Relaxed structures from a DFT study of a free-standing (11-20) film of 10 cation layers cut from wurtzite (P63mc) ZnO; with 1 HF taken up on each face per 29 Å² cell

They can include metastable forms, forms that only their symmetry keeps from distorting, and reference structures, such as a clean host or a free molecule. Many lattices were held, and may come from another functional. Learned potentials proposed many of the starting structures, and made any amorphous part.

A film (2 F, 2 H, 20 O and 20 Zn atoms), relaxed in r2SCAN+rVV10:
44
Lattice="5.2 0 0 0 5.5957 0 0 0 31" pbc="T T F"
F 4.734 0.213 7.014
H 4.701 4.394 7.558
Zn 0.041 1.684 8.083
O 1.929 1.861 8.233
O 4.561 3.641 8.227
Zn 2.632 3.53 8.495
Zn 2.591 0.942 9.781
O 4.559 0.931 9.836
O 1.962 4.673 9.863
Zn 5.192 4.684 9.865
Zn 5.196 1.855 11.433
O 1.971 1.861 11.454
Zn 2.586 3.72 11.504
O 4.562 3.727 11.452
Zn 2.592 0.942 13.07
O 4.567 0.938 13.068
O 1.96 4.671 13.09
Zn 5.185 4.669 13.072
O 1.965 1.868 14.694
Zn 5.189 1.867 14.686
Zn 2.587 3.733 14.704
O 4.562 3.734 14.685
Zn 2.588 0.941 16.314
O 4.564 0.94 16.305
O 1.961 4.67 16.314
Zn 5.186 4.671 16.296
O 1.964 1.869 17.932
Zn 5.188 1.865 17.929
Zn 2.58 3.734 17.928
O 4.556 3.732 17.909
O 4.567 0.944 19.544
O 1.957 4.673 19.549
Zn 5.181 4.68 19.497
Zn 2.592 0.95 19.566
Zn 2.587 3.713 21.135
O 4.558 3.725 21.137
O 1.956 1.871 21.164
Zn 5.187 1.861 21.217
Zn 0.031 4.866 22.506
O 4.529 0.94 22.766
O 1.96 4.756 22.773
Zn 2.64 1.116 22.915
H 2.105 4.003 23.442
F 2.151 2.592 23.986

A film (2 F, 2 H, 20 O and 20 Zn atoms), relaxed in r2SCAN+rVV10:
44
Lattice="5.2 0 0 0 5.5957 0 0 0 30.9" pbc="T T F"
F 1.263 4.822 6.993
H 5.147 4.261 7.481
O 4.519 3.806 8.137
Zn 2.531 3.891 8.062
O 2.013 2.053 8.212
Zn 0.175 2.04 8.382
Zn 2.592 1.022 9.709
O 4.573 0.991 9.757
Zn 0.041 4.751 9.815
O 1.995 4.753 9.808
Zn 0.016 1.893 11.423
O 1.982 1.898 11.406
Zn 2.601 3.762 11.374
O 4.584 3.757 11.366
Zn 2.594 0.944 13.001
O 4.573 0.939 13.002
Zn 0.004 4.671 13.004
O 1.977 4.674 13.012
O 1.971 1.865 14.628
Zn 5.197 1.866 14.627
Zn 2.592 3.73 14.619
O 4.569 3.73 14.608
Zn 2.593 0.929 16.242
O 4.57 0.93 16.235
O 1.967 4.66 16.238
Zn 5.192 4.662 16.223
Zn 2.588 3.723 17.849
O 4.565 3.721 17.835
O 1.973 1.858 17.859
Zn 5.198 1.855 17.858
Zn 5.193 4.67 19.421
Zn 2.606 0.939 19.49
O 4.58 0.934 19.471
O 1.97 4.664 19.471
Zn 0.004 1.851 21.142
O 1.972 1.864 21.087
Zn 2.604 3.706 21.057
O 4.575 3.716 21.062
Zn 0.049 4.857 22.43
O 4.549 0.931 22.691
O 1.979 4.751 22.695
Zn 2.66 1.109 22.836
H 2.127 3.998 23.363
F 2.18 2.589 23.907

A film (2 F, 2 H, 20 O and 20 Zn atoms), relaxed in r2SCAN+rVV10:
44
Lattice="5.2 0 0 0 5.5957 0 0 0 30.9" pbc="T T F"
F 3.862 0.773 7.023
H 2.548 1.345 7.506
Zn 5.133 1.713 8.085
O 1.92 1.804 8.16
O 4.614 3.55 8.228
Zn 2.777 3.573 8.397
Zn 5.193 4.581 9.726
Zn 2.642 0.858 9.838
O 4.596 0.85 9.829
O 1.974 4.618 9.775
O 1.982 1.849 11.389
Zn 5.199 1.842 11.394
Zn 2.613 3.713 11.44
O 4.58 3.706 11.421
Zn 2.601 0.935 13.027
O 4.573 0.931 13.03
O 1.971 4.666 13.022
Zn 5.191 4.662 13.015
O 1.969 1.873 14.633
Zn 5.192 1.874 14.637
Zn 2.596 3.738 14.643
O 4.569 3.737 14.64
Zn 2.597 0.938 16.246
O 4.571 0.938 16.25
O 1.971 4.669 16.258
Zn 5.193 4.67 16.254
O 1.974 1.866 17.869
Zn 5.194 1.861 17.875
Zn 2.605 3.73 17.864
O 4.577 3.727 17.861
Zn 2.617 0.911 19.449
O 4.583 0.905 19.468
Zn 0.002 4.637 19.499
O 1.986 4.643 19.503
O 1.974 1.813 21.115
Zn 2.641 3.649 21.054
O 4.595 3.645 21.063
Zn 5.193 1.78 21.165
Zn 2.774 0.764 22.491
O 4.612 0.748 22.661
O 1.919 4.592 22.733
Zn 5.13 4.506 22.808
H 2.547 4.136 23.388
F 3.864 3.572 23.877
